Relaxed structures from a DFT study of interstitial O near the interface of amorphous SiO2 on amorphous InGaZnO4

They can include metastable forms and reference structures, such as a clean host or a free molecule. Learned potentials proposed many of the starting structures, and made any amorphous part.

A periodic cell (Ga40In40O301Si70Zn40, charge -1, net moment 1 μB), relaxed in HSE06:
491
Lattice="11 11 0 -11 11 0 0 0 26.3236" pbc="T T T"
O -3.471 10.002 0.137
Si -1.781 10.062 0.112
Si 9.315 10.126 0.093
O -6.327 10.309 0.055
O 4.709 10.429 0.09
O -4.139 15.563 0.074
O 7.636 9.998 0.209
O -1.306 11.525 0.434
O -4.349 12.912 0.418
O 6.691 12.911 0.421
Zn 0.427 5.841 0.518
O 1.357 7.589 0.523
O 9.757 11.586 0.457
O 4.6 14.747 0.54
O -6.408 14.811 0.525
O 1.558 18.467 0.529
Zn -2.211 13.133 0.555
Zn 8.799 13.172 0.639
O 2.062 13.505 0.647
Zn 0.458 16.792 0.591
O 2.137 2.472 0.717
Ga -4.811 11.176 0.714
Ga 6.264 11.163 0.729
O -8.964 10.407 0.816
O 2.044 10.482 0.754
In -5.628 5.792 0.914
In 5.375 5.894 0.921
O -1.504 5.993 0.99
O -4.36 7.431 1.13
O 6.788 7.438 1.1
O -1.419 17.021 1.109
O -0.973 20.055 1.112
O 3.803 7.766 1.169
O -1.173 9.025 1.213
Zn 2.974 3.881 1.943
Zn 2.97 14.841 1.887
In -2.304 18.634 1.949
Ga 0.919 19.773 1.883
In -2.414 7.486 1.997
Ga 0.689 8.665 1.96
In 1.772 11.978 2.116
O 1.008 4.755 2.184
In -9.161 12.013 2.202
O -1.952 14.188 2.156
O 1.056 15.737 2.201
O -2.004 3.202 2.251
Zn 4.534 9.277 2.459
O -5.003 10.792 2.478
O 6.044 10.797 2.506
O 4.299 5.362 2.661
Zn -6.436 9.397 2.737
O 4.295 16.406 2.664
Ga -0.351 3.643 2.871
O -8.346 8.482 2.851
Ga -0.336 14.635 2.855
O -0.357 7.421 3.112
O 2.224 8.298 3.073
O 0.599 10.306 3.099
O -0.105 18.548 3.099
O 0.695 21.29 3.128
O 3.43 10.769 3.175
O -5.029 13.825 3.197
O 5.965 13.872 3.182
O 0.381 2.023 3.322
O -7.547 10.948 3.331
O 3.091 13.425 3.274
O 0.458 13.067 3.371
O -7.919 13.543 3.434
Zn -3.165 13.488 3.447
Zn 7.799 13.472 3.54
Zn 3.539 6.956 3.62
O -2.936 8.555 3.728
O 8.111 8.626 3.709
Zn 3.617 17.991 3.726
In 4.888 12.178 3.758
Ga -5.479 15.5 3.788
Ga 5.543 15.541 3.8
O -3.978 5.645 3.914
Zn 0.74 5.971 3.871
Zn -3.651 10.313 3.859
O -4.008 16.593 3.914
Zn 0.747 16.952 3.879
In -6.017 12.205 4.006
O 5.049 8.151 4.099
Ga 2.131 9.846 4.142
Zn 7.216 10.316 4.053
Ga -8.819 9.875 4.173
O -2.48 11.838 4.247
O -5.925 8.216 4.265
O 8.43 11.823 4.388
O -0.678 4.547 4.514
O -0.695 15.565 4.471
In -0.391 11.62 4.633
In -0.418 0.627 4.652
Zn 6.772 7.385 4.776
In -1.102 19.209 4.822
O 2.359 6.128 4.94
Zn -4.23 7.407 4.892
In -1.147 8.215 4.857
O 2.359 17.185 4.928
Ga 2.492 13.229 5.032
Ga -8.477 13.22 5.168
O -4.904 10.895 5.268
O 5.7 10.868 5.322
O 1.784 11.54 5.322
In -2.607 4.979 5.391
O -9.287 11.577 5.39
In -2.626 15.958 5.383
O -6.259 15.583 5.459
O 4.773 15.727 5.462
O -3.727 14.172 5.6
O 7.261 14.212 5.632
O -8.392 9.038 5.719
O 2.649 9.031 5.726
O -0.388 9.854 5.749
O 4.295 13.084 5.652
O -0.368 20.851 5.734
O -2.454 17.966 5.829
O -2.463 6.976 5.917
Zn 4.802 9.075 5.884
O -6.776 12.897 5.903
Zn -6.008 9.32 5.968
O 0.15 7.052 6.121
O 1.841 14.593 6.088
O 0.148 18.041 6.118
O -0.841 1.897 6.311
O 1.858 3.568 6.278
Zn -0.129 3.71 6.323
Ga 3.125 4.993 6.266
O -0.894 12.879 6.277
Zn -0.131 14.677 6.274
Ga 3.111 16 6.256
In -3.084 12.27 6.354
Ga 1.865 7.536 6.498
In 8.028 12.401 6.493
Ga 1.857 18.546 6.506
Ga -5.377 14.524 6.739
Ga 5.575 14.545 6.718
O 6.161 7.887 6.875
Ga 4.675 11.756 6.933
O -4.804 7.97 6.963
O 8.134 10.444 7.176
In -9.064 10.502 7.245
O -1.561 4.808 7.298
In 2.018 10.502 7.262
O -1.554 15.788 7.276
O 2.975 6.392 7.437
O -2.799 10.499 7.38
O 2.946 17.391 7.437
Ga -1.008 6.647 7.533
Ga -1.015 17.634 7.52
Zn -0.928 9.856 7.63
O 4.29 10.07 7.571
O -6.787 10.154 7.572
Ga -6.531 11.972 7.624
O -4.897 12.827 7.606
O 6.062 12.767 7.621
Zn -1.011 20.845 7.579
O -4.455 4.903 7.709
O -4.415 15.902 7.677
Ga 7.461 8.839 7.764
O 3.955 14.924 7.844
Ga -3.474 8.861 7.86
O 2.974 12.247 7.855
O -7.008 14.898 7.911
O 1.577 8.636 8.191
O -8.288 12.263 8.169
O -1.841 19.143 8.231
O 1.569 19.639 8.201
O -1.783 8.163 8.294
Zn -0.632 12.688 8.298
Zn -0.609 1.704 8.379
Zn -5.303 6.634 8.389
Zn 5.686 6.612 8.37
O -2.524 13.217 8.419
O 8.505 13.267 8.423
Ga 2.475 13.883 8.416
Ga 2.397 3.027 8.46
O -10.743 10.988 8.454
O 0.356 11.038 8.454
Ga -3.071 4.023 8.607
Ga -3.033 15.018 8.583
O 0.633 14.237 8.674
O 0.572 3.275 8.765
O 0.344 6.175 8.802
O 0.334 17.174 8.796
In 2.29 6.966 9.395
Ga -4.232 12.487 9.398
In 2.282 17.956 9.39
O -6.657 7.625 9.509
O 4.357 7.628 9.498
O 6.825 9.182 9.474
Ga 6.529 12.465 9.472
O -4.17 9.156 9.56
Ga -0.18 15.64 9.621
Ga -0.231 4.687 9.667
In -6.276 9.616 9.682
In 4.7 9.626 9.667
O -6 11.713 9.683
Zn -6.177 15.077 9.823
Zn 4.777 15.103 9.767
O -2.069 4.848 9.942
O -4.379 14.304 9.923
O 6.554 14.294 9.916
O -2.024 15.831 9.918
Zn 0.931 9.625 10.001
O 4.982 11.621 10.043
Zn 0.908 20.619 9.984
O 3.116 13.937 10.213
O -7.882 14.004 10.26
O -4.68 6.165 10.435
O -4.674 17.146 10.423
O 3.506 5.549 10.564
O 3.506 16.524 10.555
O 7.687 11.768 10.72
In 8.308 9.747 10.783
O -8.146 10.109 10.756
O 2.788 10.09 10.778
O -0.694 10.335 10.836
O -3.34 11.723 10.806
In -2.659 9.698 10.856
O 10.295 10.32 10.866
In -7.827 12.107 11.018
O 1.383 7.946 11.096
In 3.2 12.076 11.11
O 1.399 18.97 11.096
Ga -3.058 5.829 11.221
Ga -3.037 16.803 11.194
O 0.531 4.944 11.332
Ga -6.212 6.715 11.314
Ga 4.8 6.727 11.3
O 0.559 15.924 11.297
O -1.198 13.464 11.434
O -1.201 2.465 11.454
Zn 2.375 4.28 11.522
Zn 2.382 15.219 11.49
O -1.99 7.237 11.679
O -1.969 18.209 11.655
In -3.229 13.64 11.791
In 7.766 13.642 11.766
Ga -0.388 0.855 11.873
Ga -0.373 11.863 11.855
O 1.308 1.54 12.016
O 1.319 12.566 12.037
O -6.249 8.459 12.081
O 4.75 8.46 12.066
O -5.241 13.478 12.349
In 0.142 17.87 12.335
In 0.141 6.872 12.362
O 5.771 13.475 12.392
Zn -0.423 3.809 12.631
O -3.367 4.603 12.561
Zn -0.405 14.804 12.604
O -3.371 15.606 12.557
In -8.291 8.887 12.731
In 2.7 8.88 12.723
O 7.57 9.488 12.701
O -3.423 9.472 12.767
O 4.594 5.691 13.067
O -7.352 12.134 13.086
O 4.605 16.685 13.06
O 3.651 12.13 13.168
O 2.213 6.835 13.39
O -1.042 11.01 13.412
O 9.962 11.004 13.444
O 2.5 15.143 13.434
O 2.223 17.828 13.375
Zn -2.473 18.925 13.446
O 2.489 4.154 13.456
Zn -2.475 7.902 13.51
Ga -5.227 9.186 13.525
Ga 5.775 9.19 13.499
Si -5.836 12.532 13.549
Si 5.178 12.528 13.595
O -0.729 16.459 13.641
O -0.717 5.465 13.682
O -0.589 8.352 13.709
O -5.033 11.12 13.675
O 5.982 11.113 13.7
Zn -3.057 11.185 13.714
Zn 7.953 11.174 13.711
O -0.586 19.349 13.709
O -9.607 10.075 13.79
O 1.385 10.079 13.784
Si 3.151 5.606 13.893
In -4.997 15.223 13.882
In 6.016 15.212 13.893
Si 3.157 16.595 13.877
In 1.945 2.058 14.007
O -2.73 13.075 13.999
In 1.94 13.071 14.041
O 8.272 13.071 13.992
O -0.105 2.663 14.161
Si -0.151 9.84 14.161
O -0.106 13.673 14.153
Si -0.141 20.829 14.179
O -4.279 7.793 14.428
O 6.748 7.812 14.395
O -6.873 9.228 14.539
O 4.125 9.204 14.513
O -5.812 13.54 14.782
O 5.203 13.54 14.823
Si -1.503 2.517 14.976
Si -1.498 13.527 14.975
Si -1.208 5.421 15.219
Si -1.209 16.431 15.183
O -2.303 6.616 15.437
O -2.298 17.621 15.428
O -1.886 3.992 15.542
O -4.624 5.33 15.509
O 3.441 5.635 15.482
O -1.878 15.004 15.535
O -4.626 16.351 15.486
O 3.457 16.61 15.466
Si -3.943 6.737 15.632
Si -3.936 17.756 15.607
O -0.663 9.99 15.709
O -0.618 20.989 15.739
O -8.849 13.002 15.976
O 2.115 13.009 16.015
Si -6.894 9.717 16.097
Si 4.1 9.685 16.072
O 0.083 16.668 16.108
O -1.251 1.519 16.215
O 0.056 5.648 16.181
O -1.235 12.522 16.209
O 5.412 10.598 16.295
O -5.605 10.666 16.312
O -8.219 10.513 16.533
O 2.787 10.512 16.487
O -3.096 10.81 16.534
O 7.923 10.754 16.519
Si -1.483 10.995 16.669
Si 9.528 10.989 16.678
Si 3.628 5.13 17.012
O 6.696 7.422 17.03
Si 3.633 16.125 17.005
O -4.285 7.397 17.062
O -6.698 8.489 17.113
O 4.256 8.455 17.093
O -6.591 14.74 17.059
O 4.421 14.741 17.09
Si -8.501 11.999 17.152
Si 2.51 11.977 17.152
Si -4.481 11.231 17.3
Si 6.534 11.185 17.27
O 6.346 12.785 17.424
O -4.683 12.823 17.513
O 2.134 15.991 17.622
Si 0.611 16.524 17.61
O 2.142 4.991 17.657
Si 0.615 5.513 17.675
Si -5.678 7.507 17.88
Si 5.308 7.504 17.861
O 4.5 17.128 17.94
O 4.515 6.111 17.951
O -7.211 12.436 18.045
O 3.827 12.403 18.008
Si 4.989 13.521 17.951
Si -6.056 13.563 17.998
O -1.023 10.727 18.184
O 9.949 10.781 18.214
O -9.71 11.923 18.217
O 0.559 7.002 18.314
O 1.338 11.849 18.253
O 0.562 18.013 18.255
O -0.368 15.551 18.458
O -0.329 4.534 18.552
O -4.525 10.541 18.761
O 6.459 10.541 18.751
Si -0.037 11.687 19.044
Si -0.038 0.712 19.073
O -0.864 13.063 19.184
O -5.215 8.073 19.335
O 5.764 8.075 19.313
O -0.833 2.085 19.358
O 5.354 14.074 19.436
O -5.765 14.186 19.467
O 2.577 8.1 19.641
O 2.598 19.091 19.59
Si -0.639 14.558 19.7
Si 1.144 18.386 19.7
Si -0.6 3.596 19.836
Si 1.11 7.424 19.757
Si -5.122 9.599 19.917
Si 5.864 9.592 19.904
O -6.658 9.936 20.313
O 4.337 9.94 20.334
O 3.103 15.023 20.4
O 0.13 8.485 20.476
O -10.671 11.027 20.477
O 0.262 11.093 20.507
O 1.312 17.026 20.538
O 0.172 19.405 20.486
O -1.914 15.022 20.59
O -1.887 4.114 20.695
O 3.098 4.202 20.665
O 1.228 6.115 20.678
O 0.641 14.515 20.674
Si 4.676 14.84 20.664
O 0.663 3.597 20.835
Si -7.662 8.799 20.849
Si -6.326 14.925 20.771
Si 3.314 8.828 20.891
O 5.259 16.339 20.867
O 5.337 5.39 21.005
Si 1.759 15.581 21.068
O 6.725 9.748 21.248
Si 1.715 4.715 21.287
O -4.293 9.793 21.278
Si 0.639 20.712 21.336
Si 0.594 9.771 21.356
O -6.948 7.634 21.727
O -8.796 9.551 21.712
O 2.165 9.607 21.719
O 4.028 7.673 21.782
O 4.883 14.008 22.031
Si -5.985 6.386 22.069
O -6.059 13.993 22.058
Si 4.982 6.435 22.193
Si -2.211 14.983 22.177
Si -2.212 3.979 22.271
O -4.525 6.948 22.413
O -3.479 14.05 22.501
O 7.456 14.119 22.505
O 6.399 7.035 22.645
O -0.183 9.83 22.75
Si 6.824 10.421 22.733
O 1.918 15.743 22.657
O -2.481 16.485 22.719
O -0.12 20.794 22.735
O -2.115 8.055 22.835
Si -4.259 10.374 22.806
O 6.099 11.862 22.768
O -2.133 19.115 22.789
O 1.795 4.949 22.882
O 8.417 10.702 22.946
O -4.923 11.845 22.924
O -0.926 3.367 23.023
O -2.442 5.434 22.995
Si -4.89 13.446 23.015
Si 6.063 13.445 22.972
O -0.895 14.49 22.972
O -2.677 10.613 23.108
Si -3.148 6.888 23.209
Si -3.099 17.891 23.178
O 4.365 16.558 23.329
O 4.269 5.586 23.393
Si -1.583 9.479 23.428
Si 9.439 9.531 23.361
O -4.921 9.363 23.851
O 6.255 9.505 23.898
Si 2.912 16.043 23.876
Si 2.877 5.085 24.079
O 5.739 13.835 24.511
O -5.189 13.942 24.527
Si -0.486 14.471 24.539
Si -0.503 3.424 24.588
O 2.932 3.591 24.73
O 0.679 13.372 24.736
O 2.938 14.665 24.735
O 2.356 17.311 24.734
O -3.435 6.918 24.811
O -3.194 17.871 24.805
O 0.659 2.337 24.85
O -1.367 9.401 25.015
O 2.916 11.902 25.046
O -1.37 20.507 24.954
O -0.172 4.923 25.141
O -8.216 9.056 25.074
O -8.114 11.867 25.105
O 2.475 6.174 25.229
O 2.903 9.025 25.184
O -0.148 15.94 25.181
O -1.906 14.187 25.308
Si 2.18 2.323 25.42
O -1.927 3.171 25.355
Si 2.182 13.343 25.359
In -2.339 5.27 25.638
In -4.812 8.435 25.64
In 6.411 8.398 25.561
O 4.668 7.173 25.674
Si 2.739 18.55 25.706
In -2.295 16.248 25.793
Si -7.919 10.445 25.896
Si 3.131 10.489 25.889
Si 2.879 7.607 26.038
Si 5.908 14.2 26.075
Si -5.087 14.256 26.109
O -6.703 7.274 26.173
O -4.186 4.556 26.268

A periodic cell (Ga40In40O301Si70Zn40, charge -2), relaxed in HSE06:
491
Lattice="11 11 0 -11 11 0 0 0 26.3236" pbc="T T T"
Si -1.785 10.055 0.143
Si 9.272 10.117 0.109
O -6.352 10.28 0.143
O -4.2 15.561 0.139
O -3.471 9.966 0.206
O 7.595 9.992 0.207
O 4.59 10.573 0.239
Zn 0.457 5.927 0.425
O 1.423 7.642 0.419
O -1.33 11.533 0.416
O -4.376 12.897 0.437
O 6.701 12.909 0.411
O 9.727 11.566 0.514
O 4.606 14.74 0.52
O -6.477 14.761 0.51
O 1.546 18.452 0.529
Zn -2.249 13.133 0.597
Zn 8.813 13.185 0.649
Zn 0.441 16.789 0.609
O 2.054 2.463 0.661
O 1.897 10.451 0.741
Ga 6.252 11.172 0.735
O 2.026 13.517 0.656
O -1.468 6.157 0.808
O -9.044 10.368 0.775
Ga -4.808 11.157 0.76
In -5.6 5.766 0.928
In 5.303 5.977 0.896
O 6.848 7.405 1.069
O -1.008 20.023 1.1
O -4.363 7.418 1.16
O -1.097 9.05 1.243
O -1.423 16.962 1.2
O 3.773 7.764 1.351
Ga 0.838 8.986 1.609
Zn 2.939 3.911 1.859
Zn 2.972 14.869 1.883
Ga 0.88 19.784 1.873
In -2.431 7.478 2.044
In -2.306 18.606 2.011
O 0.994 4.805 2.142
In -9.257 12.009 2.124
O -2.001 3.261 2.231
In 1.761 12.049 2.151
O -1.925 14.111 2.233
O 1.059 15.771 2.231
Zn 4.579 9.305 2.398
O 6.04 10.816 2.518
O -5.007 10.858 2.545
O 4.264 5.377 2.627
Zn -6.451 9.412 2.746
O 4.28 16.372 2.654
Ga -0.342 3.694 2.874
O -8.421 8.485 2.857
Ga -0.352 14.709 2.912
O 0.529 10.545 3.018
O -0.168 18.583 3.122
O 0.644 21.31 3.121
O 1.671 8.262 3.151
O 3.344 10.695 3.157
O -7.608 10.961 3.188
O 3.108 13.414 3.23
O 5.954 13.854 3.204
O -5.017 13.95 3.175
O 0.368 2.047 3.299
O -0.901 7.013 3.348
O -7.958 13.556 3.331
Zn 3.377 7.093 3.357
Zn 7.803 13.507 3.518
O 0.537 13.227 3.552
Zn -3.195 13.554 3.551
Zn 3.552 17.961 3.648
Zn 0.722 6.123 3.742
O 8.076 8.647 3.751
O -3.061 8.677 3.795
In 4.832 12.153 3.757
In -6.121 12.32 3.776
Ga 5.544 15.527 3.81
Ga -5.493 15.622 3.772
O -3.989 5.649 3.88
O -3.989 16.683 3.937
Zn 0.706 17.012 3.921
O 4.951 8.172 4.063
Ga -8.84 9.923 4.146
Ga 1.953 9.862 4.133
Zn -3.823 10.381 4.133
Zn 7.211 10.36 4.071
O -5.98 8.153 4.191
O -2.598 11.886 4.391
O 8.44 11.863 4.377
O -0.761 15.664 4.494
In -0.41 0.664 4.648
O -0.669 4.447 4.564
In -0.454 11.681 4.616
O 2.324 6.231 4.844
Zn 6.681 7.449 4.776
Zn -4.265 7.399 4.864
In -1.261 8.242 4.895
O 2.345 17.21 4.932
In -1.128 19.276 4.86
Ga 2.391 13.263 4.975
Ga -8.494 13.288 5.084
In -2.54 5.036 5.318
O -5.397 10.904 5.327
O 5.681 10.888 5.309
O -9.214 11.604 5.335
O 1.753 11.557 5.321
O 4.773 15.746 5.465
O -6.221 15.773 5.461
In -2.687 16.056 5.474
O 4.217 13.089 5.624
O -3.749 14.232 5.643
O 7.277 14.274 5.644
O -8.377 9.067 5.699
O 2.603 9.06 5.686
O -0.32 9.863 5.656
O -6.683 13.16 5.693
Zn 4.724 9.104 5.823
O -0.312 20.896 5.752
O -2.45 18.058 5.938
O -2.548 6.991 6.007
Zn -6.23 9.091 5.957
Ga 3.096 5.093 6.138
O 1.827 14.637 6.076
O 0.148 18.09 6.122
O 1.889 3.63 6.192
O 0.089 7.104 6.163
O -0.814 1.889 6.329
Zn -0.106 3.718 6.35
O -0.836 12.942 6.282
Zn -0.135 14.765 6.258
Ga 3.108 16.017 6.254
Ga 1.815 7.57 6.44
In -2.961 12.437 6.51
In 8.037 12.443 6.473
Ga 1.855 18.581 6.511
Ga -5.438 14.579 6.717
Ga 5.593 14.581 6.72
O 6.14 7.927 6.829
O -4.876 7.935 6.93
Ga -6.335 11.78 6.943
Ga 4.637 11.792 6.909
O -2.824 10.425 7.051
O 8.162 10.463 7.116
In 1.995 10.529 7.237
O -1.572 4.825 7.313
In -9.025 10.55 7.263
O -1.534 15.846 7.302
O 2.906 6.415 7.383
O 2.958 17.425 7.429
Zn -0.952 9.881 7.531
O 4.26 10.093 7.528
Ga -1.02 17.703 7.533
Ga -1.046 6.677 7.567
O -6.764 10.102 7.595
O -4.916 12.742 7.642
O 6.048 12.786 7.591
Zn -0.98 20.917 7.595
Ga 7.479 8.858 7.701
O -4.388 15.934 7.663
O -4.483 4.911 7.762
Ga -3.513 8.867 7.751
O -8.04 12.29 7.847
O 3.952 14.945 7.839
O 2.957 12.255 7.892
O -6.967 14.965 7.894
O 1.578 8.671 8.197
O 1.589 19.669 8.193
Zn 5.696 6.635 8.332
O -1.814 8.229 8.298
Zn -0.561 12.753 8.328
O -1.817 19.225 8.28
Zn -0.595 1.736 8.381
Ga 2.506 2.956 8.377
Zn -5.313 6.641 8.399
O 0.306 11.046 8.406
O -2.448 13.287 8.416
O 8.51 13.273 8.408
Ga 2.495 13.905 8.429
O -10.683 11.044 8.48
Ga -3.042 4.043 8.571
Ga -3.052 15.027 8.607
O 0.649 3.282 8.685
O 0.668 14.283 8.703
O 0.31 6.207 8.836
O 0.331 17.218 8.807
In 2.282 6.967 9.354
O 6.809 9.194 9.406
O -4.183 9.261 9.438
Ga 6.527 12.468 9.442
In 2.29 17.967 9.391
O -6.652 7.639 9.53
O 4.355 7.617 9.466
Ga -4.5 12.467 9.496
Ga -0.195 4.661 9.634
In 4.681 9.627 9.601
Ga -0.186 15.678 9.618
In -6.319 9.64 9.668
Zn -6.215 15.107 9.788
Zn 4.803 15.113 9.756
O -2.042 4.798 9.949
O -4.429 14.305 9.905
O 6.567 14.287 9.913
O -2.031 15.823 9.942
Zn 0.923 9.606 9.963
O 4.991 11.611 10.02
Zn 0.918 20.619 10.003
O -6.038 11.63 10.069
O -7.897 13.949 10.211
O 3.149 13.94 10.224
O -4.655 6.191 10.447
O -4.661 17.168 10.417
O 3.523 16.528 10.547
O 3.501 5.541 10.551
In 8.304 9.733 10.717
In -2.672 9.759 10.74
O -3.308 11.782 10.716
O 7.695 11.759 10.677
O -8.223 10.097 10.791
O 2.79 10.087 10.757
O -0.686 10.335 10.815
O 10.293 10.309 10.86
O 1.397 7.933 11.086
In -7.82 12.09 11.115
In 3.221 12.068 11.098
O 1.393 18.941 11.099
Ga -3.033 5.801 11.21
Ga -3.036 16.821 11.199
O 0.543 4.902 11.317
Ga -6.2 6.719 11.318
Ga 4.798 6.721 11.281
O 0.566 15.926 11.297
O -1.168 13.457 11.433
O -1.184 2.432 11.452
Zn 2.379 4.236 11.484
Zn 2.394 15.225 11.479
O -1.953 18.214 11.648
O -1.947 7.186 11.661
In 7.779 13.632 11.725
In -3.201 13.656 11.749
Ga -0.347 11.852 11.843
Ga -0.372 0.828 11.883
O 1.342 12.551 12.033
O 1.316 1.535 12.068
O 4.747 8.444 12.058
O -6.257 8.451 12.099
In 0.153 6.841 12.339
In 0.147 17.857 12.346
O -5.202 13.471 12.377
O 5.795 13.457 12.389
O -3.357 15.605 12.546
Zn -0.416 3.785 12.626
O -3.348 4.579 12.552
O 7.559 9.488 12.641
Zn -0.383 14.795 12.604
In -8.296 8.874 12.727
In 2.699 8.865 12.694
O -3.431 9.483 12.653
O 4.61 5.68 13.052
O 4.616 16.674 13.056
O 3.671 12.121 13.164
O -7.33 12.15 13.172
O 2.509 4.138 13.431
O 2.224 6.818 13.378
Zn -2.466 7.937 13.421
O -1.021 10.995 13.397
O 2.51 15.135 13.427
O 2.231 17.818 13.382
Zn -2.466 18.955 13.416
Ga -5.218 9.199 13.508
Ga 5.78 9.184 13.479
O 9.971 10.981 13.453
Zn -3.028 11.179 13.63
Si -5.795 12.534 13.587
Si 5.198 12.519 13.593
O -0.73 16.447 13.646
O -0.694 5.442 13.683
O -0.582 8.337 13.684
O -4.997 11.114 13.699
O 5.998 11.103 13.709
Zn 7.965 11.169 13.655
O -0.586 19.332 13.731
O -9.6 10.046 13.818
O 1.398 10.055 13.785
Si 3.165 5.591 13.873
In -4.97 15.224 13.879
In 6.042 15.204 13.885
Si 3.169 16.585 13.873
O -2.699 13.062 13.969
In 1.961 13.064 14.034
O 8.281 13.057 13.983
In 1.953 2.081 14.05
Si -0.142 9.818 14.149
O -0.102 2.656 14.177
O -0.083 13.665 14.154
Si -0.135 20.812 14.201
O -4.214 7.842 14.409
O 6.791 7.835 14.393
O 4.143 9.194 14.506
O -6.849 9.235 14.552
O -5.742 13.543 14.817
O 5.22 13.539 14.818
Si -1.507 2.509 14.977
Si -1.482 13.506 14.962
Si -1.198 5.411 15.216
Si -1.204 16.412 15.189
O -2.278 6.61 15.45
O -1.893 3.987 15.538
O -4.624 5.375 15.47
O 3.449 5.609 15.467
O -1.873 14.98 15.53
O -4.629 16.378 15.473
O 3.464 16.601 15.463
O -2.282 17.602 15.461
Si -3.911 6.766 15.611
Si -3.915 17.769 15.607
O -0.673 9.965 15.692
O -0.615 20.984 15.759
O -8.851 13.029 16.022
O 2.121 13.006 16.014
Si -6.878 9.731 16.105
Si 4.113 9.68 16.061
O 0.095 16.636 16.11
O -1.261 1.513 16.223
O 0.067 5.624 16.184
O -1.222 12.498 16.194
O 5.421 10.594 16.302
O -5.595 10.684 16.339
O -8.205 10.533 16.535
O 2.799 10.51 16.467
O 7.928 10.733 16.562
O -3.087 10.802 16.582
Si -1.473 10.973 16.666
Si 9.53 10.985 16.696
Si 3.643 5.125 17.002
O -4.277 7.424 17.039
O 6.704 7.441 17.025
Si 3.65 16.128 17.002
O -6.694 8.506 17.129
O 4.255 8.453 17.09
Si 2.525 11.969 17.143
O -6.578 14.735 17.065
O 4.44 14.744 17.091
Si -8.489 12.008 17.179
Si -4.469 11.236 17.333
Si 6.535 11.178 17.288
O 6.36 12.783 17.429
O -4.668 12.829 17.554
O 2.154 15.998 17.63
Si 0.622 16.506 17.613
O 2.161 5 17.658
Si 0.63 5.505 17.676
O 4.533 6.109 17.936
Si -5.662 7.518 17.871
Si 5.313 7.508 17.855
Si 5.001 13.518 17.948
O 4.523 17.134 17.927
O 3.843 12.398 17.995
Si -6.046 13.571 18.021
O -7.198 12.441 18.072
O -0.981 10.694 18.171
O 9.963 10.786 18.23
O 0.556 6.992 18.32
O 1.371 11.827 18.261
O -9.69 11.913 18.251
O 0.548 17.994 18.26
O -0.344 15.522 18.463
O -0.298 4.518 18.561
O -4.526 10.547 18.796
O 6.433 10.551 18.775
Si -0.009 11.658 19.038
Si -0.026 0.71 19.095
O -0.839 13.032 19.161
O -5.197 8.068 19.334
O 5.758 8.075 19.311
O -0.812 2.085 19.389
O 5.349 14.064 19.44
O -5.774 14.21 19.486
O 2.583 19.065 19.597
O 2.563 8.089 19.657
Si -0.632 14.522 19.696
Si 1.125 18.368 19.706
Si 1.093 7.419 19.767
Si -0.575 3.6 19.856
Si -5.127 9.589 19.934
Si 5.846 9.586 19.919
O -6.671 9.911 20.312
O 4.319 9.924 20.356
O 3.084 15.015 20.382
O 0.11 8.484 20.478
O -10.673 11.016 20.498
O 0.275 11.082 20.512
O 1.282 17.007 20.545
O 0.16 19.395 20.493
O -1.925 14.954 20.568
O -1.876 4.134 20.686
O 3.107 4.255 20.703
O 1.196 6.121 20.701
O 0.63 14.489 20.697
Si 4.655 14.829 20.659
Si -6.321 14.946 20.799
O 0.68 3.606 20.866
Si -7.674 8.777 20.852
Si 3.301 8.806 20.914
O 5.238 16.327 20.862
O 5.377 5.394 21.033
Si 1.745 15.565 21.07
Si 1.715 4.74 21.331
O 6.708 9.728 21.264
O -4.32 9.783 21.31
Si 0.581 9.758 21.37
Si 0.632 20.696 21.35
O -6.963 7.613 21.733
O -8.802 9.529 21.72
O 2.148 9.58 21.745
O 4.019 7.652 21.799
O 4.846 14.003 22.032
Si -5.994 6.37 22.068
O -6.069 13.986 22.069
Si 4.982 6.426 22.227
Si -2.233 14.984 22.153
Si -2.226 3.984 22.256
O -4.531 6.942 22.382
O -3.496 14.059 22.51
O 7.421 14.151 22.464
O -2.502 16.517 22.577
O 6.38 7.059 22.705
Si 6.828 10.435 22.732
O 6.1 11.874 22.728
O 1.927 15.732 22.656
O -0.205 9.827 22.76
Si -4.278 10.375 22.836
O -2.152 19.135 22.784
O -0.118 20.778 22.753
O 1.783 4.992 22.922
O -2.133 8.052 22.853
O 8.425 10.721 22.913
O -4.933 11.848 22.945
O -0.958 3.335 22.998
O -2.446 5.433 23.003
Si -4.902 13.452 23.037
Si 6.048 13.452 22.953
O -0.936 14.527 22.998
O -2.693 10.607 23.132
Si -3.172 6.883 23.209
Si -3.089 17.883 23.153
O 4.37 16.541 23.335
O 4.261 5.53 23.375
Si -1.6 9.473 23.45
Si 9.427 9.545 23.361
O -4.937 9.373 23.894
O 6.273 9.572 23.942
Si 2.916 16.022 23.88
Si 2.89 5.058 24.116
O 5.741 13.827 24.498
O -5.181 13.948 24.548
Si -0.5 3.381 24.557
Si -0.536 14.501 24.567
O 2.925 3.523 24.672
O 2.921 14.637 24.731
O 2.361 17.282 24.747
O 0.648 2.265 24.77
O -3.494 6.898 24.798
O 0.628 13.397 24.751
O -3.132 17.824 24.78
O -1.389 9.388 25.039
O -1.406 20.536 24.955
O -0.141 4.868 25.101
O -8.187 9.019 25.079
O -8.105 11.824 25.11
O 2.814 11.879 25.069
O 3.001 9.024 25.231
O -0.188 15.962 25.209
O -1.92 3.138 25.337
O 2.564 6.086 25.342
Si 2.159 2.278 25.375
Si 2.129 13.344 25.365
O -1.944 14.203 25.352
In 6.436 8.323 25.511
In -2.32 5.249 25.593
O 4.723 7.152 25.567
In -4.813 8.408 25.666
Si 2.742 18.519 25.724
Si -7.931 10.408 25.913
Si 3.082 10.486 25.918
In -2.348 16.242 25.89
Si 3.063 7.585 26.099
Si -5.129 14.25 26.14
Si 5.918 14.193 26.062
O -6.704 7.241 26.2
O -4.167 4.541 26.258
